Relaxed structures: I4/mmm ZrH2(101) on P-3m1 SrMg2Bi2(10-11)

9 cells of ZrH2(101) on 2 of SrMg2Bi2(10-11), with [15-1] along [2-1-1-3]; the film is strained by +0.7% and −4.5% in the plane and +1.6% along its normal. The learned potential PET-MAD placed the film on the substrate, for up to three pairs of terminations. DFT then relaxed up to 6 Å on each side of the interface, with the rest of the substrate held and the rest of the film rigid, and the same atoms of each slab alone.

The interface (24 Bi, 72 H, 24 Mg, 12 Sr and 36 Zr atoms), relaxed in r2SCAN+rVV10:
168
Lattice="2.3979 8.9598 0 -9.5916 0 0 0 0 44.8" pbc="T T F"
Mg -7.2 4.413 6.518
Mg -2.404 4.413 6.518
Bi -4.802 5.909 6.808
Bi -0.006 5.909 6.808
Sr -7.197 8.332 7.241
Sr -2.402 8.332 7.241
Bi -7.198 1.738 7.403
Bi -2.402 1.738 7.403
Mg -4.8 3.174 8.287
Mg -0.004 3.174 8.287
Mg -4.795 6.266 9.741
Mg 0.001 6.266 9.741
Bi -7.195 7.78 10.579
Bi -2.399 7.78 10.579
Sr -7.194 1.259 10.88
Sr -2.398 1.259 10.88
Bi -4.796 3.685 11.173
Bi 0 3.685 11.173
Mg -7.194 5.178 11.954
Mg -2.398 5.178 11.954
Mg -7.194 8.225 13.485
Mg -2.398 8.225 13.485
Bi -7.194 0.758 14.267
Bi -2.398 0.758 14.267
Sr -4.796 3.184 14.56
Sr 0 3.184 14.56
Bi -7.194 5.61 14.853
Bi -2.398 5.61 14.853
Mg -4.796 7.103 15.634
Mg 0 7.103 15.634
Mg -7.194 1.19 17.166
Mg -2.398 1.19 17.166
Bi -4.796 2.683 17.947
Bi 0 2.683 17.947
Sr -7.194 5.109 18.24
Sr -2.398 5.109 18.24
Bi -4.796 7.535 18.533
Bi 0 7.535 18.533
Mg -4.796 0.069 19.315
Mg 0 0.069 19.315
Mg -4.796 3.115 20.846
Mg 0 3.115 20.846
Bi -7.194 4.608 21.627
Bi -2.398 4.608 21.627
Sr -4.78 7.006 21.971
Sr 0.019 7.001 21.95
Bi -4.731 0.45 22.206
Bi -0.021 0.452 22.203
Mg -7.175 1.897 22.723
Mg -2.371 1.998 22.994
Mg -7.142 5.178 24.492
Mg -2.331 5.15 24.579
Bi -7.123 2.378 25.464
Bi -4.743 6.563 25.553
Bi 0.079 6.588 25.627
Sr -9.514 0.05 25.655
Sr -4.737 0.072 25.667
Bi -2.305 2.474 25.931
Mg -4.874 3.811 26.357
Mg 0.244 3.82 26.378
H -6.846 4.485 28.027
H -8.823 1.248 28.058
H -5.485 1.262 28.087
H -3.663 4.389 28.185
H -1.858 7.358 28.194
H -0.495 4.352 28.253
H 1.505 7.421 28.254
H -2.345 1.25 28.366
H -5 7.431 28.363
Zr -7.104 2.462 28.673
Zr -3.88 2.403 28.904
Zr -0.736 2.375 28.911
Zr 1.181 5.444 28.917
Zr -5.214 5.466 28.91
Zr -2.036 5.415 29.044
Zr -0.146 8.344 29.006
Zr -6.521 8.429 29.145
Zr -3.354 8.403 29.078
H -5.51 3.489 29.629
H 0.924 3.472 29.629
H -4.126 0.504 29.735
H -7.314 0.608 29.681
H -2.294 3.47 29.68
H -0.408 6.448 29.696
H -6.803 6.478 29.717
H -3.618 6.48 29.726
H -0.97 0.488 29.756
H -7.21 2.538 30.928
H -4.03 2.515 30.992
H -0.826 2.518 30.999
H -5.356 5.511 31.01
H 1.057 5.511 30.995
H -0.272 8.493 31.042
H -2.161 5.503 31.051
H -6.669 8.517 31.119
H -3.472 8.526 31.076
Zr -5.615 3.594 31.734
Zr 0.796 3.6 31.733
Zr -4.242 0.614 31.809
Zr -1.065 0.621 31.815
Zr -7.449 0.655 31.791
Zr -2.405 3.584 31.777
Zr -6.929 6.562 31.806
Zr -3.748 6.575 31.812
Zr -0.531 6.572 31.803
H -9.055 1.707 32.522
H -5.845 1.705 32.512
H -2.657 1.694 32.523
H -7.2 4.654 32.514
H -4.008 4.656 32.516
H -0.8 4.657 32.524
H -5.331 7.68 32.539
H -2.132 7.655 32.536
H 1.069 7.657 32.537
H -7.654 0.772 33.872
H -4.457 0.772 33.872
H -1.26 0.772 33.872
H -5.789 3.759 33.872
H -2.592 3.759 33.872
H 0.605 3.759 33.872
H -7.121 6.745 33.872
H -3.924 6.745 33.872
H -0.727 6.745 33.872
Zr -6.045 1.838 34.59
Zr -2.847 1.838 34.59
Zr 0.35 1.838 34.59
Zr -7.377 4.825 34.59
Zr -4.179 4.825 34.59
Zr -0.982 4.825 34.59
Zr -5.512 7.811 34.59
Zr -2.314 7.811 34.59
Zr 0.883 7.811 34.59
H -7.643 2.909 35.381
H -4.446 2.909 35.381
H -1.248 2.909 35.381
H -5.778 5.896 35.381
H -2.58 5.896 35.381
H 0.617 5.896 35.381
H -7.11 8.883 35.381
H -3.913 8.883 35.381
H -0.715 8.883 35.381
H -6.232 1.979 36.728
H -3.034 1.979 36.728
H 0.163 1.979 36.728
H -7.564 4.966 36.728
H -4.367 4.966 36.728
H -1.169 4.966 36.728
H -5.699 7.952 36.728
H -2.502 7.952 36.728
H 0.696 7.952 36.728
Zr -6.5 0.068 37.417
Zr -3.303 0.068 37.417
Zr -0.106 0.068 37.417
Zr -7.832 3.054 37.417
Zr -4.635 3.054 37.417
Zr -1.438 3.054 37.417
Zr -5.967 6.041 37.417
Zr -2.77 6.041 37.417
Zr 0.427 6.041 37.417
H -8.06 1.101 38.318
H -4.862 1.101 38.318
H -1.665 1.101 38.318
H -6.195 4.088 38.318
H -2.997 4.088 38.318
H 0.2 4.088 38.318
H -7.527 7.075 38.318
H -4.33 7.075 38.318
H -1.132 7.075 38.318

The strained slab of I4/mmm ZrH2(101) alone (72 H and 36 Zr atoms), relaxed in r2SCAN+rVV10:
108
Lattice="2.3979 8.9598 0 -9.5916 0 0 0 0 24" pbc="T T F"
H -8.575 1.298 6.879
H -5.377 1.298 6.879
H -2.18 1.298 6.879
H -6.71 4.285 6.879
H -3.512 4.285 6.879
H -0.315 4.285 6.879
H -4.845 7.271 6.879
H -1.647 7.271 6.879
H 1.55 7.271 6.879
Zr -6.926 2.343 7.789
Zr -3.729 2.343 7.789
Zr -0.532 2.343 7.789
Zr -5.061 5.33 7.789
Zr -1.864 5.33 7.789
Zr 1.333 5.33 7.789
Zr -6.394 8.316 7.789
Zr -3.196 8.316 7.789
Zr 0.001 8.316 7.789
H -7.192 0.432 8.468
H -3.995 0.432 8.468
H -0.797 0.432 8.468
H -8.524 3.419 8.468
H -5.327 3.419 8.468
H -2.13 3.419 8.468
H -6.659 6.405 8.468
H -3.462 6.405 8.468
H -0.265 6.405 8.468
H -7.104 2.495 9.804
H -3.907 2.495 9.804
H -0.71 2.495 9.804
H -5.239 5.482 9.804
H -2.042 5.482 9.804
H 1.156 5.482 9.804
H -6.571 8.468 9.804
H -3.374 8.468 9.804
H -0.177 8.468 9.804
Zr -7.374 0.594 10.587
Zr -4.177 0.594 10.587
Zr -0.98 0.594 10.587
Zr -5.509 3.58 10.587
Zr -2.312 3.58 10.587
Zr 0.885 3.58 10.587
Zr -6.841 6.567 10.587
Zr -3.644 6.567 10.587
Zr -0.447 6.567 10.587
H -8.967 1.669 11.326
H -5.77 1.669 11.327
H -2.573 1.669 11.326
H -7.102 4.656 11.326
H -3.905 4.656 11.326
H -0.708 4.656 11.326
H -5.237 7.643 11.326
H -2.04 7.643 11.326
H 1.158 7.643 11.326
H -7.563 0.764 12.666
H -4.365 0.764 12.666
H -1.168 0.764 12.666
H -5.698 3.751 12.666
H -2.5 3.751 12.666
H 0.697 3.751 12.666
H -7.03 6.737 12.666
H -3.832 6.737 12.666
H -0.635 6.737 12.666
Zr -5.953 1.83 13.384
Zr -2.756 1.83 13.384
Zr 0.441 1.83 13.384
Zr -7.285 4.816 13.384
Zr -4.088 4.816 13.384
Zr -0.891 4.816 13.384
Zr -5.42 7.803 13.384
Zr -2.223 7.803 13.384
Zr 0.974 7.803 13.384
H -7.551 2.901 14.175
H -4.354 2.901 14.175
H -1.157 2.901 14.175
H -5.686 5.888 14.175
H -2.489 5.888 14.175
H 0.708 5.888 14.175
H -7.018 8.874 14.175
H -3.821 8.874 14.175
H -0.624 8.874 14.175
H -6.14 1.971 15.522
H -2.943 1.971 15.522
H 0.254 1.971 15.522
H -7.472 4.957 15.522
H -4.275 4.957 15.522
H -1.078 4.957 15.522
H -5.607 7.944 15.522
H -2.41 7.944 15.522
H 0.787 7.944 15.522
Zr -6.409 0.06 16.211
Zr -3.211 0.06 16.211
Zr -0.014 0.06 16.211
Zr -7.741 3.046 16.211
Zr -4.543 3.046 16.211
Zr -1.346 3.046 16.211
Zr -5.876 6.033 16.211
Zr -2.678 6.033 16.211
Zr 0.519 6.033 16.211
H -7.968 1.093 17.112
H -4.771 1.093 17.112
H -1.574 1.093 17.112
H -6.103 4.08 17.112
H -2.906 4.08 17.112
H 0.291 4.08 17.112
H -7.435 7.066 17.112
H -4.238 7.066 17.112
H -1.041 7.066 17.112
